Relaxed point defects in VB2 (P6/mmm)

Each is one defect in a periodic cell, named by the atoms that it adds and removes. Nearby atoms may have rearranged, and its site needn't be the most stable one. Unless it was free, the lattice is the bulk crystal's, which may come from another functional.

One interstitial H atom (B32HV16), relaxed in r2SCAN with the lattice free:
49
Lattice="-5.9835 -5.1835 0 -5.9835 5.1835 0 0 5.1835 -6.0389" pbc="T T T"
B -7.489 0.863 -4.559
B -4.473 0.863 -4.559
B -5.981 1.735 -4.582
B -5.981 3.477 -4.558
B -8.977 1.735 -4.54
B -2.985 1.735 -4.54
B -8.976 3.463 -4.542
B -2.986 3.463 -4.542
B -10.468 4.322 -4.541
B -7.48 4.33 -4.54
B -4.482 4.33 -4.54
B -1.494 4.322 -4.541
B -7.477 6.055 -4.537
B -4.486 6.055 -4.537
B -5.981 6.916 -4.536
B -5.981 8.64 -4.542
V -5.981 -0.035 -3.029
H -5.981 1.734 -3.029
V -10.469 2.597 -3.029
V -7.513 2.619 -3.029
V -4.45 2.619 -3.029
V -1.493 2.597 -3.029
V -8.972 5.19 -3.029
V -5.981 5.191 -3.029
V -2.99 5.19 -3.029
B -5.981 -3.451 -1.521
B -5.981 -1.727 -1.516
B -7.478 -0.861 -1.517
B -4.485 -0.861 -1.517
B -10.469 0.871 -1.521
B -7.489 0.863 -1.498
B -4.473 0.863 -1.498
B -1.493 0.871 -1.521
B -8.977 1.735 -1.517
B -5.981 1.735 -1.475
B -2.985 1.735 -1.517
B -8.976 3.463 -1.515
B -5.981 3.477 -1.5
B -2.986 3.463 -1.515
B -7.48 4.33 -1.518
B -4.482 4.33 -1.518
V -7.478 -2.584 -0.006
V -4.484 -2.584 -0.006
V -8.973 0.007 -0.009
V -5.981 0.003 -0.011
V -2.989 0.007 -0.009
V -7.478 2.599 -0.013
V -4.484 2.599 -0.013
V -5.981 5.187 -0.008
